Relaxed surfaces of SiNi5O7 (C2/m)

Miller indices refer to the conventional cell with roughly a = 28.9 Å, b = 2.9 Å, c = 5.8 Å, beta = 95.8°. A slab's termination, or an adsorbate's site, needn't be the most stable one. Unless it was free, the lattice is the bulk crystal's, which may come from another functional.

A (100) slab (10 Ni, 14 O and 2 Si atoms), relaxed in r2SCAN+U:
26
Lattice="2.9247 0 0 0 5.803 0 0 0 27.9211" pbc="T T F"
O 1.462 1.451 7.009
Si 0 1.451 7.816
O 0 0.007 8.623
O 0 2.894 8.624
Ni 1.462 4.353 8.704
O 1.462 4.349 10.708
Ni 0 0.05 10.788
Ni 0 2.848 10.788
O 1.462 1.448 10.895
Ni 1.462 1.442 12.92
O 0 2.915 12.896
Ni 1.462 4.348 12.896
O 0 5.776 12.902
O 1.462 1.418 15.025
Ni 0 2.891 15.001
O 1.462 4.36 15.019
Ni 0 5.788 15.025
O 0 2.885 17.026
Ni 1.462 1.484 17.133
Ni 1.462 4.283 17.134
O 0 5.787 17.213
Ni 0 5.783 19.218
O 1.462 1.438 19.297
O 1.462 4.326 19.298
Si 1.462 2.882 20.105
O 0 2.882 20.912

A (311) slab (50 Ni, 70 O and 10 Si atoms), relaxed in r2SCAN+U:
130
Lattice="6.4983 0 0 0.6615 15.1755 0 0 0 27.7377" pbc="T T F"
O 6.497 2.11 6.894
O 1.887 4.57 7.035
Ni 6.57 4.132 7.52
Ni 4.675 1.911 7.662
Ni 1.831 6.341 7.661
Si 1.059 1.647 8.028
O 2.689 1.66 7.985
O 4.684 3.799 8.25
O 6.451 6.035 8.312
O 1.792 8.243 8.275
O 0.602 0.109 8.48
Ni 2.696 3.707 8.637
Ni 4.589 5.804 8.899
Ni 6.456 8.025 8.932
Ni 1.869 10.061 9.025
O 0.758 2.908 9.183
O 2.63 5.604 9.459
O 4.589 7.787 9.545
O 5.1 1.125 9.561
O 6.467 10.054 9.631
O 2.024 11.962 9.622
O 3.723 14.073 9.727
Si 6.406 0.192 9.948
Ni 3.176 0.797 10.084
Ni 5.209 3.118 10.112
Ni 0.658 5.439 10.117
Ni 2.613 7.571 10.071
Ni 4.547 9.733 10.218
Ni 6.592 11.967 10.246
Si 3.237 12.747 10.399
O 3.226 2.88 10.658
O 5.215 5.136 10.707
O 2.625 9.442 10.743
O 4.547 11.746 10.723
O 0.622 7.364 10.77
O 6.46 14.066 10.843
O 1.163 0.735 10.851
Ni 1.268 2.707 11.304
Ni 3.246 4.92 11.336
Ni 5.176 7.166 11.404
Ni 0.674 9.337 11.469
O 1.293 4.711 11.907
O 3.905 0.326 12.038
O 5.834 2.655 11.973
O 3.244 6.919 12.007
O 2.556 13.112 11.981
O 5.169 9.23 12.088
O 0.64 11.338 12.103
Si 5.801 14.507 12.352
Ni 1.909 0.033 12.582
Ni 3.905 2.325 12.588
Ni 5.821 4.55 12.61
Ni 1.28 6.707 12.63
Ni 3.176 8.925 12.654
Ni 5.153 11.209 12.667
Si 1.927 11.91 12.924
O 1.907 2.055 13.191
O 3.842 4.346 13.221
O 7.077 15.048 13.206
O 5.794 6.531 13.257
O 1.263 8.607 13.253
O 3.184 10.94 13.277
O 5.149 13.267 13.306
Ni 6.41 1.916 13.789
Ni 1.908 4.105 13.842
Ni 3.852 6.344 13.895
Ni 5.848 8.532 13.948
O 1.273 12.357 14.432
O 4.497 1.841 14.484
O 6.464 3.917 14.48
O 1.917 6.102 14.517
O 3.853 8.394 14.547
O 5.843 10.576 14.531
O 3.237 14.683 14.461
Si 4.495 13.714 14.813
Ni 2.584 1.523 15.083
Ni 4.48 3.742 15.108
Ni 6.437 5.898 15.127
Ni 1.855 8.123 15.149
Ni 1.269 14.414 15.07
Ni 3.851 10.415 15.156
Si 0.62 11.117 15.386
O 0.591 1.218 15.65
O 5.781 14.286 15.635
O 2.516 3.529 15.73
O 1.855 10.122 15.7
O 4.467 5.737 15.83
O 6.424 7.794 15.764
O 3.865 12.511 15.756
Ni 5.086 1.111 16.268
Ni 0.584 3.283 16.333
Ni 2.513 5.529 16.401
Ni 4.492 7.741 16.433
O 4.596 9.714 16.887
O 6.46 11.558 16.894
O 3.134 1.007 16.994
O 5.137 3.084 16.968
O 0.545 5.313 17.031
O 1.874 13.878 17.014
O 2.534 7.568 17.08
Si 3.184 12.877 17.339
Ni 1.213 0.715 17.52
Ni 6.327 13.656 17.492
Ni 5.102 5.01 17.621
Ni 0.551 7.331 17.626
Ni 3.147 2.878 17.667
Ni 2.584 9.651 17.654
Si 5.852 10.256 17.79
O 2.698 11.551 18.011
O 5.791 0.395 18.107
O 4.397 13.662 18.116
O 1.171 2.662 18.192
O 0.66 9.324 18.176
O 3.13 4.845 18.278
O 5.001 7.54 18.554
Ni 3.891 0.387 18.712
Ni 5.802 2.424 18.806
Ni 1.171 4.644 18.839
Ni 3.063 6.741 19.1
O 5.158 10.339 19.258
O 5.807 4.413 19.426
O 3.968 2.206 19.463
O 1.075 6.649 19.487
Si 4.7 8.801 19.709
O 3.07 8.789 19.752
Ni 3.929 4.108 20.077
Ni 1.084 8.538 20.076
Ni 5.688 6.316 20.217
O 3.872 5.878 20.702
O 5.761 8.338 20.844

A (11-1) slab (40 Ni, 56 O and 8 Si atoms), relaxed in r2SCAN+U:
104
Lattice="6.4983 0 0 -1.971 14.4824 0 0 0 24.2191" pbc="T T F"
O 2.015 12.223 6.876
Ni 1.81 10.219 7.075
Ni 1.798 6.244 7.23
O 1.823 8.311 7.169
O 1.875 4.385 7.254
Ni 0.078 12.576 7.699
O -0.123 14.457 7.669
Ni -0.047 8.302 7.837
O 0.021 10.485 7.792
O -0.082 6.292 7.885
Ni 0.113 4.082 7.971
O 0.114 2.021 8.163
Si 2.964 12.434 8.158
O 4.579 12.376 8.207
Ni 4.666 10.357 8.449
Ni 4.583 6.169 8.539
O 4.562 8.381 8.499
O 4.649 4.054 8.626
Si 1.355 1.093 8.655
Ni 4.714 2.049 8.698
O 2.662 10.881 8.905
Ni 2.616 8.3 9.043
O 2.541 13.831 8.987
Ni 2.601 4.119 9.074
O 2.662 6.288 9.126
O 2.673 1.968 9.233
Ni 0.642 6.304 9.822
O 0.665 8.428 9.76
Ni 0.641 10.489 9.779
O 0.584 12.506 9.79
O 0.683 4.324 9.904
O 0.674 0.324 10.124
Ni -1.347 12.691 10.322
O -1.36 10.599 10.407
Si 1.854 13.335 10.402
O 5.162 6.327 10.489
Ni 5.177 8.412 10.452
Ni 5.256 4.193 10.564
O 5.233 2.048 10.658
Ni 3.231 6.303 11.134
O 3.227 8.462 11.057
Ni 3.186 10.549 11.087
O 3.166 12.615 11.079
Ni 3.224 2.074 11.212
O 3.246 4.157 11.176
Si 0.026 1.288 11.294
O 1.214 14.339 11.568
O 1.259 10.436 11.691
Ni 1.255 4.246 11.812
O 1.301 6.359 11.807
Ni 1.27 8.435 11.753
O 1.271 2.144 11.908
O -0.693 12.685 12.312
O -0.723 8.47 12.412
Ni -0.677 10.584 12.408
O 5.817 4.393 12.529
Ni -0.692 6.395 12.467
O 5.863 0.49 12.652
Si 0.552 13.542 12.925
O 3.83 10.673 13.044
Ni 3.852 12.756 13.007
O 3.911 2.215 13.141
Ni 3.89 4.28 13.132
Ni 3.846 8.526 13.086
O 3.849 6.367 13.163
O 1.844 12.781 13.561
O 1.915 8.502 13.731
Ni 1.82 10.637 13.656
Si 5.223 1.494 13.817
O 1.939 4.231 13.813
Ni 1.899 6.417 13.768
Ni 1.925 2.139 13.897
O 1.876 0.024 14.095
O -0.105 10.506 14.316
O -0.005 2.324 14.43
Ni -0.063 4.34 14.441
Ni -0.064 8.526 14.398
O -0.087 6.402 14.46
O 4.404 12.861 14.986
O 4.414 8.542 15.094
Ni 4.475 10.71 15.146
O 4.536 0.998 15.232
Ni 4.461 6.53 15.176
O 4.415 3.949 15.315
Ni 2.362 12.781 15.522
O 2.427 10.776 15.593
Si -0.776 13.737 15.564
O 2.514 6.448 15.721
Ni 2.493 8.661 15.68
Ni 2.411 4.472 15.771
O 2.498 2.453 16.012
Si 4.114 2.395 16.062
O 0.464 12.808 16.057
Ni 0.465 10.747 16.248
O 0.66 8.538 16.335
O 0.558 4.344 16.427
Ni 0.626 6.528 16.382
Ni 0.502 2.254 16.52
O 0.702 0.372 16.551
Ni 5.278 8.585 16.989
O -1.298 10.444 16.966
Ni 5.267 4.61 17.144
O 5.254 6.518 17.051
O 5.062 2.606 17.343

A (111) slab (40 Ni, 56 O and 8 Si atoms), relaxed in r2SCAN+U:
104
Lattice="6.4983 0 0 -0.6548 14.6013 0 0 0 24.5024" pbc="T T F"
O 0.54 4.185 6.954
Ni 0.493 6.038 7.249
O 5.229 1.702 7.253
Ni 5.225 3.798 7.502
O 0.468 8.04 7.52
O 5.124 5.861 7.949
Ni 0.557 9.977 7.923
O 2.453 14.096 7.859
Ni 3.341 1.412 7.985
Ni 5.135 7.935 8.199
O 0.737 11.982 8.158
O 3.366 3.587 8.265
O 1.347 1.522 8.532
Si 6.227 1.477 8.479
O 5.16 10.094 8.517
Ni 1.394 3.616 8.648
Ni 3.267 5.709 8.552
O 3.274 7.82 8.847
Ni 5.308 12.102 8.757
Si 1.952 12.918 8.758
O 1.312 5.645 9.147
Ni 3.238 9.872 9.142
O 5.162 14.569 9.203
O 3.265 11.98 9.262
O 5.907 2.92 9.397
Ni 1.3 7.699 9.392
O 1.317 9.669 9.72
Ni 5.835 5.606 9.821
O 3.839 1.272 10.085
O 5.801 7.627 10.132
Ni 3.901 3.31 10.198
O 1.276 13.543 10.264
Ni 5.858 9.704 10.45
O 3.891 5.423 10.467
Si 5.105 0.398 10.625
Ni 1.898 1.107 10.562
O 5.847 11.803 10.683
O 1.912 3.184 10.838
Ni 3.854 7.541 10.785
Ni 1.924 5.317 11.114
O 3.853 9.681 11.064
Ni 3.836 11.759 11.262
O 6.417 1.055 11.367
O 1.922 7.411 11.428
Si 0.647 12.506 11.382
Ni -0.052 3.12 11.466
O -0.035 5.212 11.718
Ni 1.856 9.505 11.701
O 3.809 13.899 11.712
O 1.886 11.603 11.927
O 4.518 3.189 12.144
Ni -0.048 7.318 12.068
Ni 4.491 5.173 12.434
O -0.074 9.302 12.358
O 2.558 0.889 12.574
Ni 2.587 2.986 12.801
O 4.479 7.279 12.784
O -0.02 13.194 12.789
Ni 4.496 9.371 13.035
O 2.522 5.08 13.074
O 4.525 11.437 13.135
Si 3.142 14.587 13.12
Ni 0.608 0.732 13.24
O 0.591 2.81 13.438
Ni 2.519 7.174 13.388
Ni 0.59 4.95 13.717
O 2.532 9.307 13.664
O 5.095 0.689 13.818
Ni 2.546 11.384 13.94
Si 5.836 12.093 13.877
O 0.552 7.069 14.035
Ni 5.084 2.787 14.052
O 2.513 13.55 14.237
Ni 0.542 9.181 14.304
O 5.141 4.865 14.37
O 0.605 11.22 14.417
Ni 5.107 6.885 14.681
O 3.127 2.822 14.782
Ni 3.144 4.792 15.11
O 5.035 9.571 15.104
O 1.179 0.511 15.24
O 5.125 12.523 15.299
Ni 1.205 2.62 15.36
O 3.132 6.846 15.355
Ni 5.634 0.39 15.744
O 1.169 4.671 15.655
Si 1.837 14.175 15.744
Ni 1.176 6.782 15.949
Ni 3.05 8.876 15.854
O 5.782 2.397 15.985
O 3.096 10.969 15.97
Si 4.715 11.014 16.022
O 1.078 8.905 16.237
O 3.706 0.509 16.343
Ni 5.807 4.557 16.302
Ni 1.102 11.079 16.517
Ni 3.886 2.514 16.579
O 5.818 6.63 16.553
O 1.336 12.997 16.643
O 3.976 4.451 16.982
Ni 5.717 8.693 17
O 5.713 10.79 17.248
Ni 3.95 6.453 17.253
O 3.903 8.307 17.548

A (31-1) slab (50 Ni, 70 O and 10 Si atoms), relaxed in r2SCAN+U:
130
Lattice="6.4983 0 0 3.211 14.8299 0 0 0 28.4" pbc="T T F"
O 3.205 11.167 6.865
Ni 3.124 9.183 7.448
Ni 7.881 11.47 7.692
O 3.13 7.342 7.887
O 5.885 11.52 7.858
Si 4.276 11.598 8.019
O 7.832 9.552 8.125
Ni 3.107 5.319 8.353
Ni 7.758 7.448 8.566
O 3.833 13.069 8.615
O 3.177 3.506 8.729
Ni 5.961 9.61 8.748
O 1.225 5.503 8.981
O 4.008 10.216 9.036
O 5.871 7.683 9.177
Ni 1.407 3.366 9.495
O 8.349 12.001 9.634
Ni 5.888 5.494 9.653
Ni 3.929 7.687 9.74
O 6.326 14.18 9.956
O 1.383 1.408 10.063
O 5.945 3.463 10.144
Ni 8.442 9.994 10.077
Si 3.162 12.906 10.105
O 3.968 5.737 10.196
Ni 6.449 12.319 10.286
O 1.982 7.97 10.412
Ni 5.984 1.501 10.619
Ni 3.9 3.61 10.578
O 6.45 10.234 10.607
Si 2.631 0.623 10.739
Ni 1.953 5.889 10.89
O 4.414 12.27 10.941
O 3.943 1.58 11.143
Ni 6.491 8.076 11.092
O 9.048 14.103 11.105
O 1.99 3.968 11.342
Ni 4.502 10.284 11.318
O 6.475 6.046 11.52
O 4.542 8.246 11.659
O 2.58 10.295 11.941
Ni 6.562 3.96 12.025
Ni 4.544 6.123 12.17
O 7.164 12.589 12.2
O 1.956 0.114 12.303
Ni 2.595 8.339 12.384
O 6.524 1.897 12.541
O 4.557 4.029 12.649
Ni 7.158 10.568 12.616
Si 8.405 13.563 12.586
O 2.62 6.326 12.82
Ni 5.157 12.849 12.766
O 7.101 8.51 12.996
Ni 4.531 2.005 13.079
Ni 2.569 4.249 13.239
O 5.158 10.781 13.198
Si 1.308 1.255 13.309
O 3.175 12.938 13.387
Ni 7.131 6.479 13.454
Ni 5.162 8.669 13.647
O 7.741 14.712 13.624
O 2.563 2.202 13.732
Ni 3.166 10.864 13.845
O 7.142 4.536 13.886
O 5.154 6.608 14.083
O 3.238 8.79 14.319
O 7.748 10.863 14.515
Ni 5.226 4.535 14.556
O 5.83 13.197 14.67
O 0.651 0.687 14.778
Ni 3.231 6.73 14.754
Ni 7.76 8.92 14.948
O 5.217 2.46 15.014
Si 7.085 14.144 15.093
O 3.234 4.618 15.204
Ni 5.824 11.15 15.163
Ni 3.862 13.394 15.323
O 7.79 6.888 15.406
Ni 3.236 2.55 15.636
O 5.772 9.072 15.581
Si 6.486 1.835 15.816
Ni 1.235 4.83 15.786
O 3.835 11.369 15.753
O 8.367 13.501 15.861
Ni 5.798 7.06 16.018
O 3.225 0.455 16.099
O 1.228 2.81 16.201
Ni 3.849 9.276 16.232
Ni 8.328 11.439 16.377
O 5.813 5.104 16.461
O 3.851 7.152 16.743
O 8.416 9.353 16.882
Ni 3.89 5.114 17.084
O 6.403 11.431 17.059
O 5.842 1.296 17.297
Ni 1.902 7.323 17.31
O 4.449 13.819 17.258
O 3.978 3.128 17.46
Ni 6.44 9.51 17.512
Si 5.762 14.776 17.663
O 1.943 5.165 17.795
Ni 4.493 11.789 17.823
Ni 8.907 13.898 17.782
O 6.41 7.429 17.99
Ni 1.943 3.08 18.116
O 4.425 9.662 18.206
Si 5.23 2.493 18.297
Ni 6.449 5.404 18.325
O 8.946 11.935 18.257
O 7.01 13.991 18.339
O 2.066 1.219 18.446
Ni 4.463 7.712 18.662
Ni 2.505 9.905 18.749
O 6.541 3.397 18.768
Ni 6.986 12.033 18.906
O 2.522 7.715 19.225
O 4.385 5.183 19.366
O 7.168 9.896 19.42
Ni 2.432 5.789 19.654
O 5.215 11.893 19.672
O 4.559 2.33 19.787
Ni 7.133 7.951 19.835
Ni 5.286 10.08 20.049
O 7.059 5.847 20.277
Si 4.117 3.801 20.383
O 2.507 3.88 20.544
O 5.263 8.057 20.515
Ni 7.01 3.929 20.71
Ni 5.269 6.216 20.954
O 5.188 4.232 21.537
